Relaxed structures from a DFT study of the reaction MoO2Br2* → MoOBr2* + O* on Mo(110) precovered with 5.3 H per nm²

They can include metastable forms and reference structures, such as a clean host or a free molecule. Learned potentials proposed many of the starting structures, and made any amorphous part.

A slab (H6Mo64), relaxed in rev-vdW-DF2 with the first 32 atoms held:
70
Lattice="10.9074 0 0 -3.6358 10.2836 0 0 0 22.5" pbc="T T F"
Mo 0 0 6
Mo 2.727 0 6
Mo 5.454 0 6
Mo 8.181 0 6
Mo -0.909 2.571 6
Mo 1.818 2.571 6
Mo 4.545 2.571 6
Mo 7.272 2.571 6
Mo -1.818 5.142 6
Mo 0.909 5.142 6
Mo 3.636 5.142 6
Mo 6.363 5.142 6
Mo -2.727 7.713 6
Mo 0 7.713 6
Mo 2.727 7.713 6
Mo 5.454 7.713 6
Mo 0.909 1.285 8.226
Mo 3.636 1.285 8.226
Mo 6.363 1.285 8.226
Mo 9.089 1.285 8.226
Mo 0 3.856 8.226
Mo 2.727 3.856 8.226
Mo 5.454 3.856 8.226
Mo 8.181 3.856 8.226
Mo -0.909 6.427 8.226
Mo 1.818 6.427 8.226
Mo 4.545 6.427 8.226
Mo 7.272 6.427 8.226
Mo -1.818 8.998 8.226
Mo 0.909 8.998 8.226
Mo 3.636 8.998 8.226
Mo 6.363 8.998 8.226
Mo 8.171 7.715 10.45
Mo 10.905 0.002 10.46
Mo 1.821 2.574 10.47
Mo 4.546 2.571 10.461
Mo 7.265 2.57 10.459
Mo 9.996 2.574 10.467
Mo -1.817 5.147 10.46
Mo 0.906 5.145 10.463
Mo 3.63 5.145 10.455
Mo 6.353 5.14 10.465
Mo 0.001 7.722 10.463
Mo 2.728 7.715 10.454
Mo 5.452 7.715 10.459
Mo -0.902 10.282 10.464
Mo 1.823 10.274 10.462
Mo 4.542 10.282 10.456
Mo 0.9 1.289 12.633
Mo 3.634 1.28 12.632
Mo 6.402 1.278 12.616
Mo 9.106 1.287 12.615
Mo 2.746 3.847 12.638
Mo 5.42 3.875 12.615
Mo 8.14 3.886 12.647
Mo 1.796 6.426 12.612
Mo 4.539 6.419 12.602
Mo -0.971 6.452 12.61
Mo 7.214 6.472 12.606
Mo -1.833 9.002 12.626
Mo 0.942 8.968 12.612
Mo 3.637 9.014 12.602
Mo 6.381 9.004 12.611
Mo -0.047 3.885 12.674
H -0.377 2.19 13.74
H 2.366 2.181 13.731
H 6.707 2.972 13.736
H 1.452 4.762 13.73
H -0.353 9.874 13.714
H -1.324 4.79 13.762
